Relaxed crystal structures

CuZn2AlTe4 (I-42m), relaxed in HSEsol:
{"group": "I-42m", "cell": {"a": 6.041, "c": 12.004}, "sites": [["Cu", "2a", 0, 0, 0], ["Zn", "4d", 0, 0.5, 0.25], ["Al", "2b", 0, 0, 0.5], ["Te", "8i", 0.247, 0.247, 0.1226]]}
